Relaxed structures from a DFT study of Ga on Si's site at the C core of the basal 90° Shockley partial in SiC (P63mc)

They can include metastable forms and reference structures, such as a clean host or a free molecule. Learned potentials proposed many of the starting structures, and made any amorphous part.

The defect in the dipole's cell (C448GaSi447, charge -1), relaxed in r2SCAN:
896
Lattice="19.5527 -20.1928 -1.5565 17.7566 20.1928 1.5522 0 0 12.3107" pbc="T T T"
Si 8.99 -2.385 -0.182
C 8.889 -5.509 -0.065
C 17.579 -17.965 -0.014
Si 19.37 -17.342 -0.009
C 19.455 -15.449 -0.011
Si 15.939 -14.795 -0.011
Si 21.244 -14.824 -0.011
C 15.971 -12.906 -0.011
C 21.284 -12.921 -0.013
Si 14.206 -12.275 -0.012
Si 19.513 -12.288 -0.012
Si 24.854 -12.309 -0.019
C 14.205 -10.404 -0.013
C 19.522 -10.396 -0.011
C 24.866 -10.397 -0.014
Si 12.429 -9.789 -0.015
Si 17.742 -9.765 -0.011
Si 23.084 -9.755 -0.012
Si 28.433 -9.76 -0.015
C 12.413 -7.919 -0.021
C 17.722 -7.874 -0.01
C 23.077 -7.844 -0.009
C 28.442 -7.83 -0.009
Si 8.885 -7.35 -0.037
Si 14.173 -7.285 -0.01
Si 19.489 -7.24 -0.009
Si 24.858 -7.198 -0.008
Si 30.235 -7.205 -0.017
C 14.138 -5.419 -0.003
C 19.439 -5.351 -0.007
C 24.83 -5.286 -0.003
C 30.261 -5.288 -0.021
Si 10.646 -4.872 -0.015
Si 5.411 -4.811 -0.023
Si 15.875 -4.747 -0.004
Si 21.202 -4.706 -0.009
Si 32.082 -4.689 -0.012
Si 26.619 -4.618 0.031
C 5.487 -2.925 -0.021
C 15.795 -2.857 0.014
C 21.089 -2.811 -0.011
C 32.163 -2.783 -0.017
Si 13.998 -2.265 -0.003
Si 3.79 -2.238 0.009
Si 19.266 -2.199 -0.005
Si 24.641 -2.116 0.012
Si 30.375 -2.108 -0.029
C 13.778 -0.367 0.027
C 19.055 -0.313 -0.002
C 36.01 -0.304 -0.006
C 10.621 -3.073 0.064
C 26.565 -2.684 0.092
C 4.051 -0.345 0.07
Si 5.932 0.241 0.121
Si 11.979 0.244 0.068
Si 27.169 0.537 0.371
Si 9.399 0.208 1.2
C 8.055 -3.026 1.364
Si 25.078 0.534 1.404
C 8.967 2.105 1.419
C 20.231 -17.98 1.533
C 22.119 -15.465 1.529
C 16.806 -15.433 1.527
Si 23.921 -14.851 1.522
Si 18.585 -14.809 1.527
C 13.326 -12.885 1.528
C 18.624 -12.913 1.527
C 23.954 -12.938 1.522
Si 16.857 -12.282 1.526
Si 22.179 -12.295 1.525
C 11.55 -10.413 1.525
C 16.861 -10.4 1.527
C 22.192 -10.394 1.527
C 27.54 -10.406 1.523
Si 9.773 -9.806 1.523
Si 15.085 -9.778 1.527
Si 20.409 -9.762 1.528
Si 25.761 -9.754 1.525
C 9.766 -7.945 1.51
C 15.066 -7.899 1.527
C 20.393 -7.862 1.529
C 25.763 -7.831 1.53
Si 11.533 -7.324 1.525
Si 16.825 -7.257 1.529
Si 22.167 -7.225 1.53
Si 27.549 -7.187 1.535
C 6.255 -5.457 1.514
C 11.514 -5.472 1.531
C 16.778 -5.374 1.534
C 22.121 -5.331 1.531
C 27.558 -5.267 1.547
Si 8.031 -4.872 1.452
Si 13.242 -4.787 1.526
Si 18.528 -4.726 1.533
Si 23.892 -4.676 1.534
Si 29.385 -4.655 1.533
C 2.885 -2.871 1.54
C 13.172 -2.898 1.543
C 18.422 -2.833 1.539
C 23.777 -2.781 1.536
C 29.455 -2.759 1.533
Si 6.367 -2.358 1.527
Si 11.391 -2.315 1.524
Si 16.618 -2.217 1.545
Si 21.939 -2.175 1.533
Si 33.117 -2.173 1.527
C 21.692 -0.293 1.531
C 33.36 -0.281 1.5
Si 19.891 0.327 1.54
Si 35.161 0.336 1.524
Si 29.926 0.394 1.524
C 19.724 2.22 1.542
Si 5.183 2.796 1.544
Si 10.754 2.765 1.52
Si 16.151 2.82 1.547
Si 21.467 2.864 1.54
Si 31.858 2.893 1.544
C 5.249 4.699 1.536
C 10.686 4.669 1.535
C 16.068 4.714 1.543
C 21.396 4.749 1.545
C 31.921 4.778 1.543
Si 7.058 5.309 1.509
Si 12.469 5.318 1.54
Si 17.837 5.355 1.543
Si 28.426 5.458 1.548
C 7.077 7.233 1.527
C 12.444 7.231 1.541
C 17.798 7.251 1.543
C 23.118 7.282 1.547
C 28.426 7.32 1.542
Si 10.655 7.855 1.538
Si 16.013 7.87 1.543
Si 21.342 7.887 1.544
Si 26.651 7.916 1.547
C 10.658 9.775 1.542
C 16.007 9.766 1.544
C 21.329 9.765 1.542
C 26.644 9.775 1.537
Si 14.23 10.403 1.544
Si 19.559 10.396 1.543
Si 24.868 10.384 1.539
C 24.865 12.248 1.534
C 14.252 12.31 1.547
C 19.572 12.287 1.544
Si 16.041 12.93 1.546
Si 21.349 12.899 1.541
C 16.095 14.824 1.549
C 21.389 14.781 1.542
Si 17.892 15.45 1.549
Si 27.662 -2.093 1.608
C 11.15 -0.414 1.593
C 1.342 -0.317 1.551
C 16.392 -0.331 1.56
Si 3.151 0.302 1.567
Si 14.563 0.281 1.579
C 3.352 2.195 1.551
C 14.383 2.18 1.552
C 30.083 2.287 1.558
C 24.91 2.386 1.552
Si 26.662 2.991 1.602
C 26.665 4.845 1.573
Si 23.146 5.403 1.551
C 18.003 17.346 1.554
Si 16.256 17.994 1.552
C 28.156 -0.24 1.738
C 6.739 -0.521 1.758
C 8.271 -0.524 2.471
Si 8.808 -2.359 2.899
Si 8.886 -7.336 3.043
C 8.88 -5.479 3.017
Si 10.622 -4.826 3.045
Si 24.683 -2.12 3.044
C 24.41 -0.237 3.001
C 30.819 -0.249 3.015
Si 22.552 0.36 3.049
Si 7.944 2.721 2.972
C 7.953 4.646 3.028
C 17.574 -17.965 3.065
Si 19.367 -17.341 3.069
C 19.452 -15.448 3.067
Si 15.95 -14.783 3.067
Si 21.242 -14.823 3.066
C 15.978 -12.899 3.067
C 21.283 -12.92 3.064
Si 14.208 -12.278 3.068
Si 19.511 -12.288 3.066
Si 24.855 -12.311 3.058
C 14.208 -10.408 3.067
C 19.521 -10.397 3.067
C 24.867 -10.398 3.064
Si 12.433 -9.796 3.064
Si 17.742 -9.767 3.067
Si 23.085 -9.756 3.066
Si 28.433 -9.759 3.065
C 12.421 -7.932 3.059
C 17.722 -7.876 3.068
C 23.078 -7.845 3.068
C 28.442 -7.829 3.074
Si 14.174 -7.283 3.063
Si 19.49 -7.242 3.069
Si 24.859 -7.199 3.068
Si 30.235 -7.205 3.076
C 14.136 -5.409 3.065
C 19.438 -5.353 3.072
C 24.833 -5.289 3.069
C 30.263 -5.288 3.084
Si 5.41 -4.817 3.063
Si 15.875 -4.746 3.071
Si 21.2 -4.708 3.071
Si 32.088 -4.697 3.074
Si 26.622 -4.62 3.076
C 5.487 -2.94 3.073
C 10.576 -2.932 3.064
C 15.775 -2.854 3.08
C 21.085 -2.816 3.072
C 32.182 -2.802 3.078
C 26.573 -2.688 3.079
Si 3.781 -2.248 3.08
Si 13.979 -2.25 3.082
Si 19.267 -2.199 3.076
Si 30.413 -2.112 3.07
C 13.699 -0.365 3.14
C 3.969 -0.349 3.11
C 19.046 -0.315 3.074
C 35.999 -0.302 3.075
Si 5.765 0.241 3.146
Si 0.503 0.321 3.093
Si 17.244 0.311 3.086
Si 32.563 0.36 3.052
C 6.067 2.133 3.068
C 11.662 2.125 3.09
C 17.071 2.206 3.083
C 22.354 2.246 3.081
C 32.71 2.254 3.076
C 27.526 2.376 3.148
Si 2.488 2.83 3.092
Si 13.452 2.781 3.091
Si 18.823 2.843 3.079
Si 24.07 2.929 3.101
Si 34.485 2.87 3.076
Si 29.276 2.998 3.093
C 13.377 4.684 3.082
C 18.741 4.731 3.081
C 24.03 4.8 3.101
C 29.3 4.849 3.082
Si 9.758 5.283 3.067
Si 15.156 5.335 3.083
Si 20.5 5.373 3.083
Si 25.782 5.445 3.107
Si 31.07 5.436 3.081
C 9.758 7.213 3.077
C 15.122 7.24 3.082
C 20.463 7.262 3.082
C 25.77 7.31 3.09
Si 7.978 7.865 3.07
Si 13.333 7.861 3.082
Si 18.683 7.878 3.082
Si 23.994 7.904 3.085
Si 29.31 7.919 3.081
C 13.332 9.769 3.083
C 18.672 9.765 3.082
C 23.983 9.769 3.079
Si 11.554 10.42 3.082
Si 16.899 10.399 3.083
Si 22.212 10.391 3.08
C 11.569 12.345 3.085
C 16.919 12.298 3.084
C 22.217 12.27 3.079
Si 18.7 12.918 3.084
Si 23.992 12.87 3.072
Si 13.367 12.951 3.084
C 18.753 14.808 3.086
C 13.412 14.852 3.085
Si 20.54 15.428 3.083
Si 15.222 15.467 3.087
C 15.327 17.366 3.088
Si 18.91 17.979 3.094
Si 11.816 0.22 3.185
Si 27.875 0.564 3.444
Si 8.338 0.211 4.291
C 8.052 -3.006 4.491
Si 29.969 0.54 4.472
C 8.794 2.084 4.504
C 20.229 -17.978 4.607
Si 22.038 -17.359 4.61
C 22.119 -15.464 4.603
C 16.804 -15.436 4.606
Si 18.584 -14.81 4.607
Si 23.92 -14.849 4.597
C 13.323 -12.892 4.606
C 18.623 -12.914 4.606
C 23.953 -12.937 4.597
Si 16.857 -12.282 4.606
Si 22.179 -12.295 4.602
C 11.55 -10.414 4.602
C 16.861 -10.4 4.606
C 22.192 -10.394 4.605
C 27.539 -10.407 4.6
Si 9.774 -9.807 4.597
Si 15.085 -9.775 4.604
Si 20.41 -9.761 4.605
Si 25.761 -9.753 4.603
C 9.767 -7.946 4.582
C 15.065 -7.894 4.604
C 20.395 -7.861 4.607
C 25.761 -7.829 4.608
Si 11.531 -7.322 4.587
Si 16.824 -7.256 4.606
Si 22.171 -7.223 4.607
Si 27.544 -7.178 4.613
C 6.257 -5.462 4.595
C 11.509 -5.461 4.579
C 16.775 -5.372 4.609
C 22.128 -5.326 4.609
C 27.535 -5.243 4.626
Si 8.023 -4.866 4.553
Si 13.249 -4.797 4.602
Si 18.527 -4.726 4.61
Si 23.904 -4.669 4.607
Si 29.339 -4.604 4.609
C 2.884 -2.865 4.619
C 13.185 -2.918 4.613
C 18.415 -2.834 4.613
C 23.813 -2.766 4.599
C 29.337 -2.63 4.605
Si 11.414 -2.362 4.621
Si 6.374 -2.3 4.607
Si 16.611 -2.218 4.617
Si 21.952 -2.173 4.603
Si 33.128 -2.174 4.609
C 1.356 -0.317 4.64
C 16.405 -0.331 4.625
C 21.694 -0.293 4.58
C 33.36 -0.282 4.607
Si 14.591 0.284 4.642
Si 19.89 0.328 4.602
Si 35.159 0.337 4.617
Si 25.118 0.387 4.6
C 3.366 2.19 4.634
C 14.398 2.181 4.625
C 19.72 2.221 4.617
C 24.957 2.284 4.633
C 30.141 2.389 4.621
Si 10.684 2.684 4.602
Si 5.203 2.782 4.628
Si 16.159 2.823 4.622
Si 21.461 2.865 4.618
Si 31.891 2.936 4.617
C 10.654 4.623 4.612
C 5.255 4.689 4.616
C 16.072 4.715 4.62
C 21.393 4.751 4.621
C 26.662 4.832 4.649
C 31.941 4.807 4.618
Si 7.064 5.295 4.589
Si 12.452 5.296 4.617
Si 17.839 5.356 4.62
Si 23.14 5.416 4.627
Si 28.426 5.447 4.631
C 7.08 7.225 4.605
C 12.435 7.218 4.619
C 17.799 7.252 4.621
C 23.115 7.29 4.624
C 28.426 7.314 4.623
Si 10.653 7.856 4.615
Si 16.014 7.87 4.62
Si 21.339 7.89 4.622
Si 26.651 7.915 4.626
C 10.658 9.776 4.619
C 16.007 9.766 4.621
C 21.327 9.767 4.62
C 26.644 9.773 4.615
Si 14.23 10.405 4.621
Si 19.558 10.397 4.621
Si 24.87 10.386 4.616
C 14.251 12.313 4.623
C 19.571 12.286 4.622
C 24.868 12.255 4.611
Si 16.041 12.931 4.623
Si 21.347 12.898 4.619
C 16.095 14.825 4.625
C 21.387 14.779 4.621
Si 17.892 15.451 4.625
C 18.001 17.349 4.631
Si 16.252 17.995 4.629
Si 27.38 -2.064 4.674
C 6.589 -0.402 4.688
Si 3.178 0.298 4.666
Si 26.668 2.972 4.676
C 11.025 -0.53 4.837
C 26.893 -0.233 4.799
C 9.481 -0.555 5.51
Si 8.974 -2.39 5.965
C 17.579 -17.966 6.141
Si 19.37 -17.342 6.146
C 19.455 -15.449 6.145
Si 15.939 -14.796 6.144
Si 21.244 -14.824 6.144
C 15.971 -12.907 6.144
C 21.284 -12.921 6.142
Si 14.206 -12.276 6.143
Si 19.513 -12.288 6.144
Si 24.854 -12.309 6.136
C 14.206 -10.405 6.142
C 19.522 -10.397 6.144
C 24.866 -10.397 6.142
Si 12.43 -9.791 6.14
Si 17.743 -9.766 6.144
Si 23.084 -9.755 6.144
Si 28.433 -9.76 6.14
C 12.414 -7.921 6.134
C 17.723 -7.875 6.144
C 23.077 -7.845 6.146
C 28.443 -7.83 6.147
Si 8.885 -7.351 6.119
Si 14.172 -7.282 6.142
Si 19.491 -7.241 6.146
Si 24.858 -7.198 6.147
Si 30.235 -7.205 6.139
C 8.89 -5.504 6.09
C 14.133 -5.408 6.145
C 19.44 -5.352 6.147
C 30.261 -5.288 6.135
Si 10.648 -4.885 6.133
Si 5.408 -4.811 6.132
Si 15.875 -4.748 6.149
Si 21.203 -4.706 6.146
Si 32.082 -4.689 6.144
C 10.653 -3.056 6.127
C 5.479 -2.926 6.131
C 21.091 -2.811 6.143
C 32.163 -2.783 6.139
Si 19.269 -2.198 6.149
Si 30.375 -2.108 6.127
C 24.233 -0.262 6.104
C 36.009 -0.304 6.149
C 30.642 -0.216 6.079
Si 22.488 0.35 6.13
Si 32.496 0.371 6.124
C 11.688 2.125 6.143
Si 7.954 2.722 6.092
C 7.957 4.648 6.126
Si 9.759 5.284 6.146
Si 7.978 7.864 6.147
C 24.831 -5.286 6.153
Si 26.619 -4.618 6.187
C 15.777 -2.858 6.155
C 26.565 -2.684 6.247
Si 13.986 -2.257 6.162
Si 3.784 -2.238 6.163
Si 24.642 -2.116 6.168
C 13.783 -0.366 6.184
C 4.049 -0.345 6.225
C 19.056 -0.312 6.153
Si 11.987 0.227 6.232
Si 0.498 0.322 6.167
Si 17.238 0.311 6.167
C 6.097 2.142 6.183
C 17.068 2.205 6.163
C 22.345 2.246 6.152
C 32.698 2.256 6.155
C 27.514 2.353 6.227
Si 13.464 2.792 6.155
Si 18.823 2.84 6.159
Si 24.064 2.933 6.155
Si 29.268 2.946 6.176
Si 34.481 2.867 6.158
C 13.382 4.69 6.157
C 18.741 4.729 6.16
C 24.028 4.802 6.159
C 29.293 4.818 6.168
Si 15.159 5.338 6.158
Si 20.5 5.372 6.161
Si 25.782 5.442 6.181
Si 31.063 5.424 6.159
C 9.758 7.214 6.153
C 15.124 7.241 6.158
C 20.463 7.261 6.161
C 25.769 7.308 6.167
Si 13.334 7.86 6.157
Si 18.683 7.878 6.16
Si 23.994 7.903 6.163
Si 29.31 7.919 6.159
C 13.334 9.767 6.158
C 18.672 9.765 6.16
C 23.984 9.769 6.156
Si 11.556 10.415 6.159
Si 16.899 10.399 6.16
Si 22.212 10.391 6.158
C 11.575 12.333 6.163
C 16.918 12.298 6.162
C 22.217 12.269 6.157
Si 13.369 12.949 6.164
Si 18.7 12.919 6.161
Si 23.993 12.867 6.151
C 13.417 14.848 6.167
C 18.752 14.809 6.163
Si 20.539 15.43 6.162
Si 15.225 15.466 6.166
C 15.334 17.364 6.169
Si 18.91 17.98 6.174
Si 5.931 0.242 6.279
Si 27.169 0.537 6.527
Si 9.405 0.199 7.358
C 8.049 -3.028 7.501
Si 8.029 -4.875 7.61
Si 25.078 0.534 7.56
C 8.967 2.098 7.569
C 20.231 -17.98 7.688
C 22.12 -15.466 7.685
C 16.806 -15.433 7.682
Si 23.921 -14.851 7.677
Si 18.585 -14.809 7.682
C 13.326 -12.885 7.683
C 18.624 -12.913 7.682
C 23.954 -12.938 7.677
Si 16.857 -12.282 7.682
Si 22.179 -12.295 7.681
C 11.55 -10.413 7.681
C 16.861 -10.4 7.682
C 22.192 -10.394 7.682
C 27.54 -10.406 7.678
Si 9.773 -9.807 7.678
Si 15.085 -9.778 7.681
Si 20.409 -9.762 7.683
Si 25.761 -9.754 7.681
C 9.765 -7.945 7.665
C 15.066 -7.899 7.678
C 20.393 -7.863 7.685
C 25.763 -7.831 7.685
Si 11.532 -7.325 7.679
Si 16.825 -7.257 7.683
Si 22.167 -7.225 7.685
Si 27.549 -7.187 7.69
C 6.253 -5.458 7.668
C 11.512 -5.473 7.678
C 16.777 -5.374 7.685
C 22.121 -5.331 7.687
C 27.557 -5.267 7.702
Si 13.241 -4.788 7.686
Si 18.528 -4.726 7.686
Si 23.892 -4.676 7.689
Si 29.385 -4.655 7.688
C 2.885 -2.871 7.696
C 13.169 -2.899 7.697
C 18.422 -2.833 7.685
C 23.777 -2.781 7.691
C 29.455 -2.759 7.689
Si 6.364 -2.357 7.675
Si 11.386 -2.32 7.671
Si 16.617 -2.217 7.693
Si 21.939 -2.175 7.688
Si 33.117 -2.173 7.682
C 11.152 -0.419 7.749
C 1.341 -0.317 7.705
C 16.391 -0.33 7.713
C 21.692 -0.293 7.686
C 33.36 -0.281 7.656
Si 3.15 0.302 7.722
Si 14.56 0.28 7.746
Si 19.891 0.327 7.696
Si 35.161 0.336 7.679
Si 29.926 0.394 7.68
C 3.352 2.195 7.706
C 14.382 2.178 7.706
C 19.724 2.22 7.698
C 30.083 2.287 7.714
C 24.91 2.385 7.707
Si 5.183 2.796 7.7
Si 10.754 2.759 7.673
Si 16.15 2.819 7.702
Si 21.467 2.864 7.696
Si 31.858 2.893 7.699
C 5.248 4.699 7.691
C 10.686 4.665 7.686
C 16.067 4.713 7.698
C 21.396 4.749 7.7
C 26.665 4.845 7.729
C 31.921 4.778 7.698
Si 7.057 5.308 7.664
Si 12.469 5.316 7.696
Si 17.836 5.354 7.698
Si 23.146 5.403 7.706
Si 28.426 5.457 7.703
C 7.077 7.232 7.682
C 12.444 7.229 7.696
C 17.798 7.251 7.698
C 23.118 7.282 7.702
C 28.426 7.32 7.698
Si 10.655 7.855 7.694
Si 16.013 7.87 7.699
Si 21.342 7.887 7.699
Si 26.651 7.916 7.703
C 10.658 9.775 7.697
C 16.007 9.766 7.699
C 21.329 9.765 7.697
C 26.644 9.775 7.692
Si 14.23 10.403 7.699
Si 19.558 10.396 7.698
Si 24.868 10.384 7.694
C 24.866 12.25 7.689
C 14.251 12.31 7.702
C 19.571 12.287 7.699
Si 16.041 12.93 7.702
Si 21.348 12.899 7.696
C 16.095 14.824 7.704
C 21.387 14.78 7.697
Si 17.892 15.45 7.704
C 18.002 17.346 7.71
Si 16.255 17.994 7.707
Si 27.661 -2.093 7.763
Si 26.662 2.991 7.757
C 6.737 -0.521 7.91
C 28.156 -0.24 7.893
C 8.27 -0.53 8.623
Si 8.807 -2.37 9.043
C 10.53 -2.97 9.121
Si 7.945 2.719 9.128
C 17.574 -17.965 9.221
Si 19.367 -17.341 9.224
C 19.452 -15.448 9.222
Si 15.95 -14.782 9.222
Si 21.242 -14.823 9.221
C 15.977 -12.899 9.222
C 21.283 -12.92 9.22
Si 14.208 -12.277 9.223
Si 19.511 -12.288 9.221
Si 24.856 -12.311 9.214
C 14.207 -10.407 9.221
C 19.521 -10.397 9.222
C 24.867 -10.398 9.219
Si 12.432 -9.793 9.219
Si 17.741 -9.767 9.222
Si 23.085 -9.756 9.221
Si 28.433 -9.759 9.22
C 12.419 -7.929 9.214
C 17.721 -7.876 9.223
C 23.077 -7.845 9.223
C 28.442 -7.829 9.23
Si 8.883 -7.339 9.2
Si 14.175 -7.285 9.215
Si 19.488 -7.241 9.223
Si 24.859 -7.199 9.224
Si 30.235 -7.205 9.231
C 8.874 -5.487 9.172
C 14.14 -5.419 9.213
C 19.437 -5.353 9.226
C 24.833 -5.289 9.225
C 30.263 -5.288 9.24
Si 5.411 -4.817 9.219
Si 10.614 -4.82 9.194
Si 15.875 -4.745 9.223
Si 21.199 -4.708 9.226
Si 32.088 -4.697 9.23
Si 26.622 -4.62 9.231
C 5.493 -2.94 9.226
C 15.792 -2.854 9.22
C 21.083 -2.816 9.226
C 32.182 -2.802 9.234
C 26.573 -2.688 9.234
Si 13.989 -2.258 9.249
Si 3.785 -2.248 9.235
Si 19.263 -2.2 9.229
Si 24.683 -2.12 9.2
Si 30.413 -2.112 9.225
C 19.045 -0.316 9.228
C 35.999 -0.302 9.23
C 24.41 -0.237 9.157
C 30.819 -0.249 9.17
Si 0.503 0.321 9.248
Si 17.242 0.308 9.242
Si 22.552 0.359 9.205
Si 32.563 0.36 9.207
C 6.067 2.133 9.222
C 11.663 2.132 9.236
C 17.069 2.204 9.238
C 22.354 2.246 9.237
C 32.71 2.254 9.232
Si 2.488 2.83 9.248
Si 13.448 2.781 9.245
Si 18.822 2.842 9.235
Si 34.485 2.87 9.232
Si 29.276 2.998 9.248
C 7.954 4.645 9.182
C 13.378 4.685 9.237
C 18.741 4.73 9.236
C 29.3 4.849 9.238
Si 9.76 5.28 9.222
Si 15.156 5.335 9.238
Si 20.499 5.373 9.238
Si 31.07 5.436 9.237
C 9.758 7.212 9.231
C 15.123 7.241 9.238
C 20.463 7.262 9.238
C 25.77 7.31 9.246
Si 7.979 7.864 9.225
Si 13.333 7.861 9.238
Si 18.683 7.878 9.237
Si 23.994 7.904 9.241
Si 29.31 7.919 9.237
C 13.332 9.769 9.239
C 18.672 9.765 9.237
C 23.983 9.768 9.234
Si 11.554 10.42 9.237
Si 16.899 10.399 9.238
Si 22.212 10.391 9.236
C 11.569 12.345 9.241
C 16.919 12.298 9.239
C 22.216 12.269 9.234
Si 18.7 12.918 9.239
Si 23.991 12.869 9.228
Si 13.367 12.951 9.239
C 18.753 14.808 9.241
C 13.412 14.852 9.241
Si 20.54 15.428 9.239
Si 15.222 15.467 9.242
C 15.327 17.366 9.244
Si 18.91 17.979 9.249
C 13.69 -0.367 9.3
C 3.967 -0.349 9.264
Si 5.763 0.239 9.3
C 27.526 2.376 9.304
Si 24.069 2.929 9.257
C 24.03 4.8 9.256
Si 25.782 5.445 9.262
Si 11.789 0.219 9.365
Si 27.875 0.564 9.599
Si 8.334 0.213 10.451
C 8.061 -3.004 10.649
Si 29.969 0.54 10.628
C 9.767 -7.946 10.738
Si 11.53 -7.31 10.743
C 11.511 -5.45 10.735
Si 8.027 -4.865 10.71
C 21.693 -0.293 10.735
C 8.794 2.088 10.659
Si 7.065 5.295 10.744
C 20.23 -17.978 10.762
Si 22.038 -17.36 10.765
C 22.119 -15.464 10.759
C 16.804 -15.435 10.761
Si 18.584 -14.81 10.762
Si 23.92 -14.849 10.752
C 13.323 -12.891 10.762
C 18.623 -12.914 10.761
C 23.954 -12.937 10.752
Si 16.857 -12.281 10.762
Si 22.179 -12.295 10.758
C 11.55 -10.413 10.758
C 16.861 -10.4 10.762
C 22.192 -10.394 10.76
C 27.539 -10.408 10.755
Si 9.775 -9.806 10.753
Si 15.085 -9.775 10.76
Si 20.409 -9.761 10.761
Si 25.761 -9.753 10.759
C 15.064 -7.895 10.759
C 20.394 -7.86 10.762
C 25.761 -7.829 10.763
Si 16.823 -7.255 10.761
Si 22.17 -7.223 10.762
Si 27.544 -7.178 10.769
C 6.257 -5.462 10.751
C 16.774 -5.372 10.764
C 22.127 -5.325 10.764
C 27.535 -5.243 10.781
Si 13.264 -4.797 10.758
Si 18.525 -4.726 10.765
Si 23.904 -4.669 10.762
Si 29.339 -4.604 10.765
C 13.296 -2.96 10.771
C 2.888 -2.865 10.775
C 18.416 -2.834 10.768
C 23.811 -2.766 10.754
C 29.337 -2.63 10.761
Si 6.382 -2.3 10.762
Ga 11.443 -2.34 10.757
Si 16.61 -2.222 10.772
Si 21.95 -2.173 10.758
Si 33.128 -2.174 10.764
Si 27.38 -2.064 10.829
C 6.584 -0.402 10.839
C 1.357 -0.317 10.796
C 16.403 -0.333 10.78
C 33.36 -0.282 10.762
Si 3.179 0.297 10.822
Si 14.585 0.282 10.796
Si 19.889 0.326 10.757
Si 35.159 0.337 10.772
Si 25.117 0.386 10.755
C 3.367 2.189 10.79
C 14.395 2.183 10.78
C 19.719 2.22 10.772
C 24.957 2.284 10.788
C 30.141 2.39 10.777
Si 10.688 2.679 10.757
Si 5.204 2.781 10.783
Si 16.156 2.822 10.777
Si 21.46 2.864 10.773
Si 31.891 2.936 10.773
Si 26.668 2.972 10.831
C 10.655 4.623 10.767
C 5.256 4.689 10.771
C 16.072 4.715 10.776
C 21.393 4.75 10.776
C 26.662 4.832 10.804
C 31.941 4.807 10.774
Si 12.452 5.296 10.773
Si 17.839 5.356 10.776
Si 23.14 5.416 10.782
Si 28.426 5.447 10.786
C 7.08 7.224 10.76
C 12.436 7.219 10.774
C 17.8 7.252 10.776
C 23.114 7.289 10.779
C 28.426 7.314 10.778
Si 10.653 7.856 10.771
Si 16.014 7.871 10.775
Si 21.339 7.89 10.777
Si 26.652 7.915 10.781
C 10.658 9.775 10.774
C 16.008 9.767 10.776
C 21.327 9.766 10.775
C 26.644 9.773 10.771
Si 14.23 10.405 10.776
Si 19.558 10.397 10.776
Si 24.869 10.385 10.772
C 14.251 12.313 10.778
C 19.571 12.286 10.777
C 24.866 12.251 10.766
Si 16.041 12.931 10.778
Si 21.347 12.898 10.775
C 16.095 14.825 10.78
C 21.387 14.779 10.776
Si 17.892 15.451 10.781
C 18.002 17.349 10.787
Si 16.252 17.995 10.785
C 10.975 -0.419 10.997
C 26.893 -0.233 10.955
C 9.466 -0.528 11.681
C 30.642 -0.216 12.235
Si 7.956 2.724 12.247
C 24.233 -0.262 12.259
Si 0.499 0.322 12.322
Si 17.236 0.308 12.321
Si 22.488 0.35 12.285
Si 32.496 0.371 12.28
C 6.098 2.141 12.339
C 11.694 2.147 12.313
C 17.067 2.203 12.318
C 22.345 2.245 12.307
C 32.698 2.256 12.31
Si 13.464 2.8 12.313
Si 18.822 2.839 12.314
Si 24.064 2.933 12.31
Si 29.268 2.946 12.331
Si 34.481 2.867 12.313
C 7.957 4.649 12.282
C 13.385 4.696 12.312
C 18.741 4.729 12.315
C 24.027 4.802 12.314
C 29.293 4.818 12.324
Si 9.76 5.284 12.301
Si 15.16 5.34 12.312
Si 20.5 5.372 12.316
Si 25.782 5.442 12.336
Si 31.063 5.425 12.315
C 9.759 7.215 12.308
C 15.125 7.243 12.314
C 20.463 7.261 12.316
C 25.769 7.308 12.322
Si 7.979 7.864 12.302
Si 13.335 7.86 12.312
Si 18.683 7.878 12.315
Si 23.994 7.903 12.318
Si 29.31 7.92 12.314
C 13.334 9.767 12.314
C 18.672 9.765 12.315
C 23.983 9.768 12.312
Si 11.556 10.415 12.314
Si 16.899 10.399 12.316
Si 22.212 10.391 12.313
C 11.575 12.334 12.318
C 16.918 12.298 12.317
C 22.217 12.269 12.312
Si 13.37 12.949 12.319
Si 18.7 12.919 12.316
Si 23.993 12.867 12.307
C 13.417 14.848 12.323
C 18.753 14.809 12.319
Si 20.54 15.43 12.317
Si 15.225 15.466 12.321
C 15.334 17.364 12.324
Si 18.913 17.98 12.329
C 27.514 2.353 12.383
